Relaxed point defects in Sc7Ir8K15O30 (C2/m)

Each is one defect in a periodic cell, named by the atoms that it adds and removes. Nearby atoms may have rearranged, and its site needn't be the most stable one. Unless it was free, the lattice is the bulk crystal's, which may come from another functional.

One interstitial Ir atom (Ir9K15O30Sc7, charge +3), loosely relaxed in r2SCAN:
61
Lattice="1.1857 0 -9.3943 0 -9.6364 0 -8.7432 -4.8182 0.2298" pbc="T T T"
O -6.137 -12.837 -8.994
O -6.1 -9.637 -9.039
O -6.137 -6.437 -8.996
K -4.122 -11.294 -8.266
K -4.122 -7.977 -8.269
K -4.145 -4.817 -8.318
O -1.984 -9.635 -7.804
Ir -0.685 -7.945 -7.628
O -2.136 -6.436 -7.591
O -2.137 -3.2 -7.591
Ir -0.686 -1.691 -7.627
O 0.636 -9.636 -7.522
Sc -0.785 -4.818 -7.521
O 0.621 -6.411 -7.381
O 0.62 -3.225 -7.38
K -6.223 -12.904 -6.392
K -6.271 -9.636 -6.42
K -6.22 -6.372 -6.396
Ir -1.412 -9.635 -5.949
O -4.328 -11.464 -5.599
O -4.328 -7.809 -5.6
Ir -2.786 -6.37 -5.562
O -4.167 -4.817 -5.646
Ir -2.785 -3.266 -5.561
O -1.292 -7.735 -5.5
O -1.402 -4.818 -5.464
O -1.291 -1.899 -5.5
Sc -3.66 -9.636 -5.167
K -8.04 -11.213 -4.438
K -8.046 -8.066 -4.435
K -7.832 -4.827 -4.305
O -6.134 -12.83 -3.657
O -6.084 -9.636 -3.712
O -6.136 -6.449 -3.657
Sc -4.743 -4.819 -3.575
Ir -4.791 -11.303 -3.522
Ir -4.788 -7.971 -3.523
O -3.376 -6.414 -3.539
O -3.378 -3.224 -3.538
O -3.502 -9.637 -3.242
K -1.406 -8.008 -2.827
K -1.394 -4.82 -2.847
K -1.406 -1.631 -2.825
O -8.133 -4.82 -1.865
O -8.157 -11.204 -1.844
O -8.157 -8.072 -1.843
Ir -6.785 -12.836 -1.652
Sc -6.726 -9.638 -1.692
Ir -6.786 -6.44 -1.652
O -5.451 -4.82 -1.552
O -5.377 -11.283 -1.538
O -5.378 -7.994 -1.538
K -3.414 -6.434 -0.877
K -3.414 -3.203 -0.876
K -3.4 -9.639 -0.829
O -1.373 -8.008 -0.181
O -1.372 -1.628 -0.181
O -1.38 -4.818 -0.143
Sc -8.606 -4.817 0.125
Sc -8.677 -11.22 0.151
Sc -8.678 -8.054 0.151

One interstitial Ir atom (Ir9K15O30Sc7, charge +1), loosely relaxed in r2SCAN:
61
Lattice="1.1857 0 -9.3943 0 -9.6364 0 -8.7432 -4.8182 0.2298" pbc="T T T"
Sc 1.153 -9.642 -9.373
Sc 1.15 -6.441 -9.388
O -6.197 -6.45 -9.051
O -6.167 -9.627 -9.036
O -6.198 -12.866 -8.921
K -4.12 -8.025 -8.356
K -4.172 -11.285 -8.28
K -4.221 -4.874 -8.302
O -2.104 -9.652 -7.663
Ir -0.757 -8.033 -7.565
O -2.192 -6.472 -7.639
Sc -0.837 -4.872 -7.523
O -2.194 -3.199 -7.545
Ir -0.774 -1.643 -7.538
O 0.559 -9.655 -7.367
O 0.61 -6.405 -7.356
O 0.52 -3.333 -7.414
K -6.394 -6.697 -6.67
K -6.171 -12.845 -6.285
K -6.128 -9.688 -6.339
O -3.952 -4.726 -5.874
O -4.082 -8.137 -5.688
O -4.132 -11.234 -5.604
Sc -2.68 -9.692 -5.628
Ir -2.705 -6.505 -5.598
O -1.331 -8.028 -5.55
O -1.437 -4.845 -5.471
Ir -2.715 -3.169 -5.541
O -1.296 -1.607 -5.492
K 0.496 -3.291 -4.755
K 0.488 -6.365 -4.729
Ir -4.963 -5.783 -4.623
K -8.051 -4.83 -4.49
O -6.164 -9.603 -3.732
O -6.373 -12.516 -3.59
Ir -4.777 -11.136 -3.592
Ir -4.711 -8.102 -3.634
O -3.02 -6.896 -3.573
O -6.35 -6.731 -3.632
O -3.345 -9.635 -3.542
O -3.244 -2.963 -3.48
Sc -4.877 -4.067 -3.091
K -1.52 -4.869 -2.858
K -1.156 -8.177 -2.818
K -1.275 -1.565 -2.833
O -8.205 -8.089 -1.859
O -8.202 -11.198 -1.807
O -8.079 -4.842 -1.76
Sc -6.799 -9.632 -1.682
Ir -6.847 -12.779 -1.562
O -5.37 -8.056 -1.634
Ir -6.807 -6.492 -1.647
O -5.396 -11.214 -1.549
O -5.519 -4.823 -1.362
K -3.432 -6.486 -0.979
K -3.371 -9.63 -0.906
K -3.397 -3.106 -0.718
O -1.397 -8.041 -0.23
O -1.47 -4.847 -0.179
O -1.405 -1.612 -0.206
Sc -0.054 -3.253 -0.065

One interstitial Ir atom (Ir9K15O30Sc7, charge +2, atomic moments summing to 1 μB), loosely relaxed in r2SCAN:
61
Lattice="1.1857 0 -9.3943 0 -9.6364 0 -8.7432 -4.8182 0.2298" pbc="T T T"
O -6.146 -12.838 -8.985
O -6.112 -9.637 -9.034
O -6.145 -6.436 -8.986
K -4.115 -11.283 -8.265
K -4.114 -7.991 -8.266
K -4.154 -4.817 -8.308
O -2.011 -9.636 -7.846
Ir -0.712 -7.958 -7.611
O -2.15 -6.433 -7.607
O -2.151 -3.202 -7.608
Ir -0.712 -1.678 -7.611
O 0.623 -9.637 -7.511
Sc -0.789 -4.817 -7.516
O 0.616 -6.401 -7.379
O 0.617 -3.235 -7.378
K -6.241 -12.895 -6.387
K -6.262 -9.637 -6.415
K -6.236 -6.381 -6.391
Ir -1.353 -9.634 -5.842
O -4.344 -11.451 -5.606
O -4.341 -7.826 -5.605
Ir -2.803 -6.371 -5.58
O -4.215 -4.818 -5.647
Ir -2.803 -3.265 -5.581
O -1.261 -7.702 -5.534
O -1.416 -4.817 -5.472
O -1.26 -1.932 -5.536
Sc -3.61 -9.64 -5.194
K -8.033 -11.213 -4.436
K -8.034 -8.059 -4.433
K -7.762 -4.826 -4.286
O -6.094 -9.637 -3.702
O -6.118 -12.823 -3.64
O -6.113 -6.454 -3.639
Sc -4.718 -4.818 -3.59
Ir -4.79 -11.291 -3.526
Ir -4.786 -7.985 -3.526
O -3.371 -6.422 -3.538
O -3.372 -3.216 -3.538
O -3.508 -9.639 -3.258
K -1.395 -8.03 -2.857
K -1.392 -4.819 -2.856
K -1.395 -1.612 -2.856
O -8.16 -11.205 -1.837
O -8.159 -8.069 -1.836
O -8.12 -4.82 -1.845
Sc -6.732 -9.638 -1.678
Ir -6.777 -12.834 -1.641
Ir -6.777 -6.441 -1.641
O -5.375 -11.274 -1.536
O -5.375 -8.002 -1.536
O -5.443 -4.819 -1.547
K -3.383 -9.637 -0.854
K -3.412 -6.446 -0.881
K -3.411 -3.191 -0.881
O -1.379 -8.014 -0.189
O -1.394 -4.818 -0.152
O -1.377 -1.62 -0.189
Sc -8.636 -4.818 0.137
Sc -8.699 -11.229 0.165
Sc -8.699 -8.044 0.165

O in place of one K atom (Ir8K14O31Sc7, charge -1), loosely relaxed in r2SCAN:
60
Lattice="1.1857 0 -9.3943 0 -9.6364 0 -8.7432 -4.8182 0.2298" pbc="T T T"
Sc -7.55 -14.433 -9.121
O -6.121 -9.613 -9.021
O -6.155 -6.42 -8.971
O -6.192 -12.838 -8.884
K -4.178 -11.278 -8.265
K -4.131 -7.982 -8.318
K -4.199 -4.761 -8.268
O -2.198 -6.383 -7.657
O -2.128 -9.603 -7.558
Ir -0.782 -7.952 -7.571
O -2.182 -3.137 -7.595
O 0.567 -6.339 -7.453
Sc -0.782 -4.791 -7.513
Ir -0.764 -1.587 -7.506
O 0.625 -3.213 -7.365
O 0.552 -9.585 -7.327
K -6.247 -9.671 -6.252
K -6.163 -6.418 -6.334
K -6.464 -12.652 -6.081
O -4.128 -8.031 -5.654
O -4.228 -4.753 -5.651
O -4.237 -11.224 -5.603
O -1.333 -7.782 -5.598
Ir -2.813 -6.344 -5.633
Ir -2.821 -3.175 -5.584
Sc -2.855 -9.729 -5.539
O -1.52 -4.735 -5.543
O -1.371 -1.616 -5.485
O -0.155 -7.245 -4.827
K 0.595 -3.302 -4.716
K -8.132 -4.82 -4.381
O -6.061 -9.635 -3.693
O -6.163 -6.464 -3.67
Ir -4.743 -8.026 -3.616
O -3.364 -6.422 -3.593
Sc -4.763 -4.82 -3.588
O -6.105 -12.826 -3.536
Ir -4.748 -11.246 -3.543
O -3.352 -9.619 -3.504
O -3.361 -3.222 -3.535
K -1.233 -5.026 -3.052
K -1.341 -8.031 -2.804
K -1.38 -1.662 -2.814
O -8.101 -11.246 -1.77
O -8.169 -8.081 -1.843
O -8.097 -4.823 -1.752
Sc -6.753 -9.678 -1.722
Ir -6.746 -12.848 -1.575
O -5.364 -8.02 -1.607
Ir -6.774 -6.455 -1.646
O -5.337 -11.265 -1.524
O -5.407 -4.858 -1.519
K -3.391 -6.455 -0.918
K -3.394 -3.197 -0.875
K -3.381 -9.633 -0.837
O -1.388 -8.035 -0.216
O -1.412 -4.784 -0.197
O -1.383 -1.584 -0.179
Sc -8.722 -11.233 0.209
Sc -8.721 -8.02 0.196

O in place of one K atom (Ir8K14O31Sc7, charge -3), loosely relaxed in r2SCAN:
60
Lattice="1.1857 0 -9.3943 0 -9.6364 0 -8.7432 -4.8182 0.2298" pbc="T T T"
O -6.325 -9.563 -9.158
O -6.225 -12.873 -9.066
O -6.21 -6.421 -9.014
K -4.203 -8.011 -8.344
K -4.162 -4.702 -8.251
O -1.741 -9.545 -7.702
O -4.068 -10.355 -7.574
O -2.128 -6.478 -7.587
Ir -0.595 -7.964 -7.519
Sc -0.751 -4.847 -7.456
Ir -0.643 -1.612 -7.479
O 0.764 -9.595 -7.373
O 0.753 -6.281 -7.361
O -2.07 -3.179 -7.431
O 0.684 -3.286 -7.348
K -5.848 -12.576 -6.562
K -6.071 -9.61 -6.375
K -6.092 -6.433 -6.35
Sc -2.994 -9.855 -6.075
O -4.123 -8.026 -5.599
O -1.334 -8.017 -5.565
Ir -2.734 -6.476 -5.554
O -4.102 -4.83 -5.587
O -1.327 -1.627 -5.485
O -1.323 -4.901 -5.426
Ir -2.682 -3.261 -5.431
O -4.076 -11.435 -5.302
K 0.564 -9.62 -4.772
K -8.079 -11.323 -4.515
K -8.125 -8.038 -4.495
O -6.192 -12.892 -3.704
O -6.133 -9.696 -3.719
O -6.207 -6.443 -3.704
Ir -4.795 -8.074 -3.612
Sc -4.818 -4.822 -3.578
Ir -4.779 -11.296 -3.459
O -3.414 -6.473 -3.533
O -3.5 -9.663 -3.403
O -3.399 -3.286 -3.355
K -1.499 -8.113 -2.93
K -1.525 -1.593 -2.859
K -1.466 -4.864 -2.823
O -8.268 -11.244 -1.884
O -8.279 -8.052 -1.897
O -8.216 -4.884 -1.873
Ir -6.895 -12.872 -1.695
Sc -6.832 -9.65 -1.681
Ir -6.858 -6.469 -1.689
O -5.45 -8.035 -1.604
O -5.581 -11.3 -1.519
O -5.505 -4.849 -1.526
K -3.468 -6.507 -0.859
K -3.657 -9.765 -0.662
K -3.641 -3.041 -0.622
O -1.403 -8.014 -0.258
O -1.44 -1.579 -0.201
O -1.551 -4.8 -0.135
Sc -0.047 -9.624 -0.047
Sc -0.088 -3.194 -0.036
Sc -8.735 -11.251 0.208

O in place of one K atom (Ir8K14O31Sc7, charge -2, atomic moments summing to 0.8 μB), loosely relaxed in r2SCAN:
60
Lattice="1.1857 0 -9.3943 0 -9.6364 0 -8.7432 -4.8182 0.2298" pbc="T T T"
O -6.153 -9.642 -8.979
O -6.183 -6.44 -8.959
O -6.2 -12.872 -8.883
K -4.185 -8.037 -8.284
K -4.211 -4.809 -8.273
K -4.196 -11.303 -8.237
O -2.25 -6.452 -7.677
O -2.175 -9.693 -7.644
Ir -0.848 -8.04 -7.599
O -2.204 -3.193 -7.607
O 0.505 -6.439 -7.452
Sc -0.812 -4.875 -7.47
Ir -0.789 -1.642 -7.531
O 0.522 -9.631 -7.368
O 0.595 -3.272 -7.349
K -6.233 -6.441 -6.315
K -6.376 -12.659 -6.128
K -6.34 -9.767 -6.117
O -4.263 -4.768 -5.656
O -4.228 -11.223 -5.567
Sc -2.818 -9.665 -5.566
O -4.229 -8.048 -5.626
O -1.529 -8.005 -5.648
Ir -2.868 -6.415 -5.649
O -1.591 -4.788 -5.556
Ir -2.845 -3.194 -5.591
O -1.383 -1.637 -5.511
K 0.583 -9.331 -4.704
O 0.589 -6.257 -4.706
K 0.585 -3.361 -4.697
O -6.192 -6.455 -3.654
O -5.986 -9.607 -3.605
Ir -4.732 -8.013 -3.57
O -3.349 -6.405 -3.594
Sc -4.757 -4.845 -3.598
O -6.049 -12.824 -3.515
Ir -4.709 -11.234 -3.513
O -3.314 -9.586 -3.507
O -3.347 -3.23 -3.535
K -1.203 -7.845 -3.034
K -1.231 -4.953 -3.05
K -1.345 -1.627 -2.851
O -8.171 -8.091 -1.814
O -8.101 -4.814 -1.803
O -8.084 -11.256 -1.716
Sc -6.763 -9.693 -1.691
Ir -6.731 -12.857 -1.566
O -5.372 -8.011 -1.554
Ir -6.786 -6.461 -1.636
O -5.327 -11.272 -1.485
O -5.405 -4.874 -1.519
K -3.366 -9.628 -0.889
K -3.382 -6.481 -0.925
K -3.393 -3.218 -0.877
O -1.379 -8.054 -0.281
O -1.426 -4.821 -0.184
O -1.393 -1.62 -0.207
Sc -0.007 -9.633 -0.003
Sc -0.011 -6.444 0
Sc -0.012 -3.237 0

O in place of one K atom (Ir8K14O31Sc7, charge -4, atomic moments summing to 1 μB), loosely relaxed in r2SCAN:
60
Lattice="1.1857 0 -9.3943 0 -9.6364 0 -8.7432 -4.8182 0.2298" pbc="T T T"
Sc 1.079 -9.607 -9.328
O -6.336 -9.555 -9.158
O -6.236 -12.853 -9.148
O -6.268 -6.431 -9.015
K -4.268 -7.983 -8.342
K -4.284 -4.853 -8.298
O -1.599 -9.56 -7.709
O -4.007 -10.316 -7.631
O -2.163 -6.546 -7.595
Ir -0.529 -7.922 -7.509
Ir -0.6 -1.678 -7.544
O 0.772 -6.244 -7.36
Sc -0.823 -4.857 -7.449
O -2.325 -3.448 -7.409
O 0.672 -3.376 -7.339
O -7.68 -14.085 -7.074
K -5.642 -12.46 -6.705
K -6.036 -9.607 -6.375
K -6.144 -6.427 -6.331
Sc -2.912 -9.858 -6.143
O -4.113 -8.063 -5.585
O -1.303 -8.024 -5.557
O -4.12 -4.879 -5.573
Ir -2.736 -6.51 -5.549
O -1.311 -1.711 -5.54
O -1.334 -4.947 -5.399
Ir -2.696 -3.31 -5.409
O -3.99 -11.39 -5.277
K 0.569 -9.635 -4.792
K -8.043 -11.337 -4.538
K -8.128 -8.066 -4.496
O -6.164 -12.881 -3.752
O -6.133 -9.684 -3.72
O -6.212 -6.434 -3.692
Ir -4.796 -8.069 -3.594
Sc -4.814 -4.795 -3.586
Ir -4.766 -11.271 -3.453
O -3.406 -6.477 -3.522
O -3.505 -9.639 -3.315
O -3.395 -3.262 -3.296
K -1.478 -8.112 -2.909
K -1.514 -1.57 -2.886
K -1.478 -4.854 -2.809
O -8.276 -11.227 -1.901
O -8.295 -8.045 -1.898
O -8.221 -4.869 -1.841
Ir -6.906 -12.863 -1.733
Sc -6.857 -9.632 -1.676
Ir -6.884 -6.455 -1.68
O -5.465 -8.026 -1.593
O -5.595 -11.283 -1.544
O -5.52 -4.843 -1.541
K -3.487 -6.501 -0.865
K -3.696 -9.764 -0.599
K -3.7 -3.033 -0.547
O -1.422 -7.979 -0.252
O -1.458 -1.567 -0.266
O -1.584 -4.808 -0.14
Sc -0.016 -6.414 -0.016
Sc -0.145 -3.185 -0.012

O in place of one Sc atom (Ir8K15O31Sc6, charge +1), loosely relaxed in r2SCAN:
60
Lattice="1.1857 0 -9.3943 0 -9.6364 0 -8.7432 -4.8182 0.2298" pbc="T T T"
Sc 1.137 -9.638 -9.348
Sc -7.468 -11.205 -9.158
Sc -7.467 -8.067 -9.157
O -6.125 -12.872 -9.009
O -6.124 -6.401 -9.006
O -6.237 -9.637 -8.792
K -4.164 -11.23 -8.419
K -4.164 -8.041 -8.414
K -4.146 -4.816 -8.301
O -2.104 -9.634 -7.644
Ir -0.777 -8.018 -7.485
O -2.187 -6.461 -7.533
Sc -0.766 -4.816 -7.467
O -2.19 -3.17 -7.529
Ir -0.778 -1.615 -7.486
O 0.573 -9.635 -7.31
O 0.586 -6.429 -7.318
O 0.586 -3.204 -7.318
K -6.132 -12.826 -6.369
K -6.131 -6.446 -6.365
K -6.203 -9.636 -6.265
O -4.161 -11.223 -5.657
O -4.161 -8.048 -5.652
Sc -2.757 -9.635 -5.632
O -4.142 -4.817 -5.647
O -1.401 -8.011 -5.471
Ir -2.787 -6.43 -5.537
Ir -2.788 -3.204 -5.536
O -1.403 -1.621 -5.472
O -1.483 -4.816 -5.425
K 0.568 -6.533 -4.673
K 0.562 -3.101 -4.673
K 0.587 0 -4.658
O -6.149 -12.855 -3.695
O -5.889 -9.636 -3.711
O -6.148 -6.422 -3.693
Ir -4.731 -11.29 -3.612
Ir -4.728 -7.984 -3.606
Sc -4.737 -4.817 -3.604
O -3.414 -9.639 -3.54
O -3.36 -6.413 -3.505
O -3.36 -3.224 -3.502
O -7.088 -9.631 -2.961
K -1.499 -8.09 -2.784
K -1.115 -4.827 -2.803
K -1.496 -1.556 -2.789
O -8.264 -11.61 -1.778
O -8.262 -7.666 -1.774
O -8.084 -4.821 -1.75
Ir -6.767 -12.839 -1.661
O -5.328 -11.516 -1.72
O -5.331 -7.761 -1.714
Ir -6.762 -6.435 -1.657
O -5.385 -4.818 -1.567
K -3.569 -9.637 -0.913
K -3.324 -6.415 -0.814
K -3.323 -3.223 -0.811
O -1.423 -8.052 -0.112
O -1.387 -4.818 -0.125
O -1.421 -1.585 -0.114

O in place of one Sc atom (Ir8K15O31Sc6, charge -1, atomic moments summing to 1.9 μB), loosely relaxed in r2SCAN:
60
Lattice="1.1857 0 -9.3943 0 -9.6364 0 -8.7432 -4.8182 0.2298" pbc="T T T"
Sc -7.542 -4.808 -9.156
O -5.965 -13.058 -9.118
O -5.812 -9.378 -9.049
O -6.141 -6.44 -9.005
K -4.222 -11.283 -8.303
K -4.009 -7.909 -8.328
K -4.036 -4.89 -8.313
O -2.062 -9.666 -7.577
O -2.083 -6.483 -7.559
Ir -0.706 -8.062 -7.474
Sc -0.682 -4.894 -7.545
O -2.138 -3.198 -7.518
Ir -0.723 -1.657 -7.49
O 0.639 -9.673 -7.32
O 0.659 -3.281 -7.344
O 0.527 -6.581 -7.09
K -6.123 -12.853 -6.455
K -6.151 -9.731 -6.443
K -6.111 -6.501 -6.373
O -4.12 -8.05 -5.67
O -4.124 -4.843 -5.669
O -4.151 -11.278 -5.634
Ir -2.733 -6.441 -5.562
Sc -2.778 -9.68 -5.535
O -1.359 -8.034 -5.474
O -1.406 -4.826 -5.452
Ir -2.75 -3.235 -5.541
O -1.356 -1.645 -5.459
K -8.129 -8.036 -4.481
K -8.137 -4.824 -4.462
K -8.129 -11.225 -4.422
O -6.097 -9.625 -3.759
O -6.169 -12.839 -3.675
O -6.17 -6.453 -3.708
Ir -4.79 -11.246 -3.62
Ir -4.764 -8.041 -3.639
Sc -4.74 -4.859 -3.637
O -3.395 -9.647 -3.506
O -3.357 -6.449 -3.542
O -3.406 -3.229 -3.501
K -1.379 -4.896 -2.766
K -1.418 -1.668 -2.782
K -1.376 -8.011 -2.681
O -8.037 -11.348 -1.962
O -8.218 -8.087 -1.85
O -8.155 -4.84 -1.828
Ir -6.813 -12.855 -1.673
O -5.373 -7.996 -1.658
Ir -6.804 -6.464 -1.681
O -5.454 -11.261 -1.641
Sc -6.812 -9.644 -1.601
O -5.461 -4.845 -1.593
K -3.473 -9.693 -0.852
K -3.325 -6.511 -0.872
K -3.622 -3.003 -0.863
O -1.935 -4.429 -0.236
O -1.364 -1.612 -0.156
O -1.554 -8.253 -0.029
O -0.747 -5.266 0.009
Sc -8.683 -8.079 0.226

O in place of one Sc atom (Ir8K15O31Sc6, charge -3), loosely relaxed in r2SCAN:
60
Lattice="1.1857 0 -9.3943 0 -9.6364 0 -8.7432 -4.8182 0.2298" pbc="T T T"
O -6.004 -13.101 -9.088
O -5.924 -9.327 -9.092
O -6.166 -6.423 -9.043
K -4.405 -11.283 -8.366
K -4.04 -7.906 -8.408
K -4.057 -4.886 -8.324
O -7.532 -10.798 -7.758
O -2.232 -9.786 -7.689
O -2.117 -6.479 -7.571
Sc -0.6 -4.892 -7.628
Ir -0.861 -8.164 -7.531
O -2.158 -3.231 -7.544
Ir -0.759 -1.683 -7.545
O 0.571 -9.698 -7.372
O 0.68 -3.223 -7.338
O 0.378 -6.731 -6.966
K -6.15 -12.792 -6.507
K -6.109 -6.409 -6.426
K -6 -9.508 -6.326
O -4.15 -11.246 -5.659
O -4.091 -7.987 -5.686
O -4.12 -4.811 -5.67
Sc -2.724 -9.651 -5.636
Ir -2.724 -6.402 -5.566
Ir -2.755 -3.216 -5.564
O -1.396 -4.788 -5.464
O -1.348 -1.628 -5.489
O -1.376 -8.036 -5.434
K -8.135 -14.419 -4.509
K -8.144 -8.003 -4.501
K -8.114 -11.172 -4.375
O -6.179 -12.813 -3.801
Ir -4.787 -11.222 -3.651
O -6.103 -9.599 -3.747
Ir -4.759 -8.012 -3.655
O -6.176 -6.432 -3.748
O -3.401 -9.626 -3.563
O -3.384 -6.406 -3.554
Sc -4.804 -4.786 -3.598
O -3.409 -3.2 -3.516
K -1.422 -4.856 -2.772
K -1.437 -1.631 -2.815
K -1.371 -7.982 -2.729
O -8.118 -11.253 -1.927
O -8.235 -8.07 -1.902
O -8.166 -4.858 -1.879
Ir -6.806 -12.877 -1.72
O -5.439 -11.286 -1.66
O -5.37 -7.993 -1.677
Ir -6.81 -6.47 -1.705
Sc -6.866 -9.687 -1.633
O -5.416 -4.89 -1.583
K -3.498 -9.716 -0.925
K -3.277 -6.463 -0.862
K -3.543 -3.081 -0.799
O -1.597 -8.26 -0.156
O -1.652 -4.527 -0.19
O -1.403 -1.615 -0.202
Sc -0.012 -9.545 -0.044
Sc 0.003 -3.236 -0.039

O in place of one Sc atom (Ir8K15O31Sc6, charge -5), loosely relaxed in r2SCAN:
60
Lattice="1.1857 0 -9.3943 0 -9.6364 0 -8.7432 -4.8182 0.2298" pbc="T T T"
O -6.116 -12.637 -9.061
O -6.142 -9.636 -9.082
O -6.11 -6.634 -9.057
K -4.09 -11.253 -8.393
K -4.087 -8.018 -8.387
K -4.522 -4.817 -8.333
O -2.191 -9.636 -7.712
Ir -0.823 -8.023 -7.617
O -2.254 -6.38 -7.646
Sc -0.87 -4.815 -7.609
O -2.259 -3.255 -7.645
Ir -0.824 -1.613 -7.619
O 0.393 -9.636 -7.431
O 0.536 -6.362 -7.418
O 0.539 -3.27 -7.414
K -6.22 -12.58 -6.61
K -6.214 -6.688 -6.6
K -6.135 -9.636 -6.404
O -3.846 -4.82 -5.763
O -4.124 -11.263 -5.681
O -4.122 -8.008 -5.677
Sc -2.717 -9.638 -5.609
Ir -2.687 -6.432 -5.585
Ir -2.689 -3.204 -5.585
O -1.345 -8.081 -5.528
O -1.315 -4.816 -5.475
O -1.346 -1.557 -5.531
O -6.196 -4.81 -5.362
K 0.594 -6.501 -4.774
K 0.595 -3.133 -4.772
K 0.463 -9.633 -4.679
Sc -5.014 -4.811 -3.958
O -6.141 -9.633 -3.785
O -6.166 -12.656 -3.626
Ir -4.738 -11.209 -3.632
O -3.277 -9.635 -3.593
Ir -4.736 -8.058 -3.631
O -6.164 -6.609 -3.627
O -3.375 -6.461 -3.585
O -3.374 -3.168 -3.584
K -1.515 -4.814 -2.886
K -1.335 -8.062 -2.778
K -1.331 -1.567 -2.777
O -8.236 -11.165 -1.919
O -8.234 -8.098 -1.916
O -8.071 -4.814 -1.888
Ir -6.821 -12.802 -1.686
Sc -6.807 -9.633 -1.695
Ir -6.819 -6.462 -1.686
O -5.366 -11.18 -1.62
O -5.368 -8.085 -1.619
O -5.52 -4.813 -1.63
K -3.586 -6.348 -0.966
K -3.584 -3.276 -0.961
K -3.257 -9.634 -0.923
O -1.636 -7.802 -0.273
O -1.632 -1.824 -0.274
O -1.499 -4.813 -0.216
Sc -0.078 -6.533 -0.087
Sc -0.079 -3.095 -0.084

O in place of one Sc atom (Ir8K15O31Sc6, charge -2, atomic moments summing to 0.9 μB), loosely relaxed in r2SCAN:
60
Lattice="1.1857 0 -9.3943 0 -9.6364 0 -8.7432 -4.8182 0.2298" pbc="T T T"
Sc -7.533 -14.395 -9.158
O -5.989 -13.04 -9.082
O -5.813 -9.369 -9.043
O -6.138 -6.442 -9.002
K -4.24 -11.293 -8.315
K -4.001 -7.909 -8.336
K -4.049 -4.883 -8.317
O -2.092 -9.693 -7.588
O -2.092 -6.479 -7.551
Ir -0.721 -8.07 -7.467
Sc -0.668 -4.921 -7.546
O -2.142 -3.207 -7.516
Ir -0.727 -1.664 -7.493
O 0.629 -9.682 -7.32
O 0.664 -3.284 -7.341
O 0.546 -6.552 -7.086
K -6.139 -12.847 -6.465
K -6.147 -9.734 -6.447
K -6.112 -6.492 -6.377
O -4.124 -8.05 -5.676
O -4.127 -4.839 -5.663
O -4.141 -11.273 -5.645
Sc -2.76 -9.667 -5.551
Ir -2.738 -6.437 -5.552
Ir -2.75 -3.237 -5.54
O -1.352 -1.646 -5.453
O -1.362 -8.031 -5.438
O -1.406 -4.827 -5.445
K -8.129 -8.043 -4.479
K -8.133 -4.812 -4.46
K -8.122 -11.238 -4.414
O -6.096 -9.624 -3.763
O -6.154 -12.841 -3.73
O -6.173 -6.458 -3.712
Ir -4.782 -11.241 -3.633
Ir -4.762 -8.043 -3.64
Sc -4.759 -4.843 -3.614
O -3.387 -9.642 -3.509
O -3.361 -6.446 -3.535
O -3.4 -3.228 -3.498
K -1.384 -4.901 -2.761
K -1.417 -1.659 -2.774
K -1.348 -8.007 -2.671
O -8.065 -11.313 -1.955
O -8.227 -8.09 -1.852
O -8.143 -4.857 -1.83
Ir -6.792 -12.871 -1.688
O -5.447 -11.258 -1.656
O -5.371 -8.013 -1.66
Ir -6.797 -6.477 -1.676
Sc -6.84 -9.682 -1.599
O -5.422 -4.887 -1.58
K -3.311 -6.52 -0.866
K -3.64 -3.005 -0.86
K -3.465 -9.692 -0.85
O -1.945 -4.418 -0.237
O -1.365 -1.61 -0.154
O -1.539 -8.244 -0.054
O -0.754 -5.255 0
Sc -8.684 -8.068 0.225

O in place of one Sc atom (Ir8K15O31Sc6, charge -4, atomic moments summing to 1 μB), loosely relaxed in r2SCAN:
60
Lattice="1.1857 0 -9.3943 0 -9.6364 0 -8.7432 -4.8182 0.2298" pbc="T T T"
O -6.117 -12.644 -9.07
O -6.153 -9.634 -9.079
O -6.114 -6.624 -9.073
K -4.09 -11.249 -8.392
K -4.091 -8.018 -8.387
K -4.497 -4.816 -8.35
O -2.191 -9.634 -7.694
O -2.221 -6.403 -7.66
O -2.223 -3.229 -7.66
Ir -0.818 -8.032 -7.606
Sc -0.854 -4.816 -7.612
Ir -0.818 -1.6 -7.607
O 0.346 -9.634 -7.435
O 0.54 -6.379 -7.418
O 0.54 -3.253 -7.417
K -6.182 -12.568 -6.606
K -6.183 -6.697 -6.606
K -6.137 -9.634 -6.392
O -3.845 -4.818 -5.791
O -4.118 -11.26 -5.677
O -4.118 -8.008 -5.675
Sc -2.74 -9.634 -5.579
Ir -2.684 -6.43 -5.598
Ir -2.687 -3.203 -5.598
O -1.343 -8.084 -5.528
O -1.316 -4.816 -5.494
O -1.345 -1.55 -5.533
O -6.224 -4.813 -5.379
K 0.6 -6.498 -4.769
K 0.598 -3.135 -4.77
K 0.456 -9.634 -4.639
Sc -5.018 -4.813 -3.981
O -6.133 -9.634 -3.772
O -6.17 -12.663 -3.62
Ir -4.739 -11.215 -3.63
O -3.285 -9.634 -3.573
Ir -4.739 -8.052 -3.629
O -6.169 -6.604 -3.622
O -3.377 -6.453 -3.61
O -3.377 -3.176 -3.608
K -1.507 -4.814 -2.906
K -1.352 -8.055 -2.761
K -1.351 -1.575 -2.761
O -8.234 -11.176 -1.912
O -8.234 -8.09 -1.912
O -8.059 -4.816 -1.867
Ir -6.824 -12.817 -1.683
Sc -6.809 -9.633 -1.7
Ir -6.823 -6.451 -1.686
O -5.382 -11.195 -1.619
O -5.383 -8.073 -1.618
O -5.523 -4.815 -1.638
K -3.58 -6.346 -0.996
K -3.581 -3.284 -0.993
K -3.284 -9.633 -0.921
O -1.646 -7.806 -0.227
O -1.488 -4.815 -0.22
O -1.645 -1.824 -0.229
Sc -0.069 -6.518 -0.089
Sc -0.07 -3.113 -0.089
